Relaxed structures from a DFT study of these cases:
- the reaction Si* + F* + HI(g) → SiI* + HF(g) at a top Si atom (originally bonded to 3 N and 1 F) on β-Si3N4(0001) with 6.0 F and 6.0 NH per nm²
- the reaction Si* + F* + SiI4(g) → SiI* + SiFI3(g) at a top Si atom (originally bonded to 3 N and 1 F) on β-Si3N4(0001) with 6.0 F and 6.0 NH per nm²
- a top Si atom (originally bonded to 3 N and 1 F) carrying 1 I (the surface has 1 F fewer) on β-Si3N4(0001) with 6.0 F and 6.0 NH per nm²

They can include metastable forms and reference structures, such as a clean host or a free molecule. Learned potentials proposed many of the starting structures, and made any amorphous part.

A slab (F8H27IN60Si45), relaxed in r2SCAN+rVV10 with the first 60 atoms held:
141
Lattice="13.1581 0 0 -6.5791 11.3953 0 0 0 27.5" pbc="T T F"
H 10.907 0.976 6
H 6.859 1.361 6
H 1.971 1.461 6
H 4.328 4.775 6
H 0.28 5.159 6
H 8.55 5.26 6
H -2.251 8.573 6
H 6.859 8.958 6
H 1.971 9.058 6
H 4.546 1.866 6.36
H -0.657 2.727 6.36
H 9.269 3.005 6.359
H -2.033 5.664 6.36
H 5.922 6.525 6.36
H 2.689 6.803 6.359
H 4.546 9.463 6.36
H -0.657 10.323 6.36
H -3.89 10.602 6.359
N 8.772 0 7.197
Si 10.487 0.212 7.197
Si 7.731 1.379 7.197
Si 1.52 2.207 7.197
N -0.203 2.392 7.197
N 4.609 2.426 7.197
N 8.752 2.779 7.197
N 2.193 3.798 7.197
Si 3.908 4.011 7.197
Si 1.152 5.177 7.197
Si 8.099 6.006 7.197
N -1.97 6.225 7.197
N 6.376 6.191 7.197
N 2.173 6.577 7.197
N -4.386 7.597 7.197
Si -2.672 7.809 7.197
Si 7.731 8.975 7.197
Si 1.52 9.804 7.197
N -0.203 9.989 7.197
N 4.609 10.023 7.197
N -4.406 10.375 7.197
N 4.386 0 8.649
N 10.985 1.02 8.649
N 1.97 1.372 8.649
N 6.783 1.406 8.649
Si 5.059 1.591 8.649
Si -1.152 2.42 8.649
Si 9.251 3.586 8.649
N -2.193 3.799 8.649
N 4.406 4.818 8.649
N 0.203 5.205 8.649
N 8.549 5.171 8.649
Si -1.52 5.389 8.649
Si 5.427 6.218 8.649
Si 2.672 7.384 8.649
N 4.386 7.597 8.649
N -2.173 8.617 8.649
N 1.97 8.969 8.649
N 6.782 9.003 8.649
Si 5.059 9.188 8.649
Si -1.152 10.017 8.649
Si -3.908 11.183 8.649
N 8.772 -0.001 10.102
Si 10.488 0.201 10.091
Si 7.739 1.383 10.091
Si 1.511 2.205 10.105
N -0.217 2.385 10.105
N 4.618 2.414 10.104
N 8.753 2.793 10.102
N 2.193 3.793 10.104
Si 3.909 4 10.091
Si 1.16 5.181 10.091
Si 8.089 6.01 10.092
N -1.963 6.213 10.102
N 6.362 6.188 10.102
N 2.178 6.59 10.103
N -4.386 7.599 10.105
Si -2.669 7.799 10.091
Si 7.739 8.984 10.092
Si 1.51 9.808 10.092
N -0.218 9.984 10.104
N 4.62 10.013 10.104
N -4.405 10.394 10.101
N 10.947 1.029 11.534
N 6.794 1.367 11.534
N 4.371 4.832 11.529
N 0.21 5.173 11.531
N 8.569 5.194 11.535
N -2.204 8.62 11.536
N 1.996 8.996 11.535
N 6.791 8.968 11.533
N 1.983 1.387 11.572
Si 5.079 1.589 11.57
Si -1.171 2.41 11.563
Si 9.239 3.601 11.567
Si -1.506 5.387 11.567
Si 5.417 6.207 11.568
Si 2.665 7.401 11.569
Si 5.075 9.187 11.57
Si -1.16 10 11.571
Si -3.91 11.19 11.571
N 4.388 -0.001 11.673
N 10.958 3.801 11.663
N 4.385 7.598 11.672
N -0.16 2.377 12.943
N 4.625 2.51 12.939
N 8.686 2.742 12.943
N 6.435 6.15 12.945
N -1.965 6.294 12.945
N 2.103 6.548 12.943
N -0.14 9.948 12.946
N 4.615 10.1 12.945
N -4.442 10.3 12.928
Si 10.464 0.231 12.981
Si 7.726 1.348 12.98
Si 1.526 2.228 13.019
Si 3.888 4.033 12.972
Si 1.144 5.155 12.975
Si 8.121 6.006 12.983
Si -2.694 7.82 12.979
Si 7.727 8.93 12.975
Si 1.547 9.814 12.981
N 8.773 -0.001 13.132
N 2.195 3.808 13.098
N 8.773 7.582 13.136
H 4.672 2.001 13.814
H -0.64 2.572 13.813
H 9.116 3.035 13.811
H -1.939 5.769 13.811
H 5.967 6.385 13.811
H 2.534 6.837 13.813
H 4.657 9.583 13.814
H -0.606 10.191 13.812
H -3.918 10.501 13.772
F 4.337 4.873 14.25
F 6.766 8.918 14.247
F 10.926 1.073 14.253
F 6.767 1.326 14.253
F 0.195 5.124 14.254
F 8.617 5.182 14.255
F -2.238 8.668 14.251
F 2.049 8.995 14.254
I 2.07 1.292 15.262
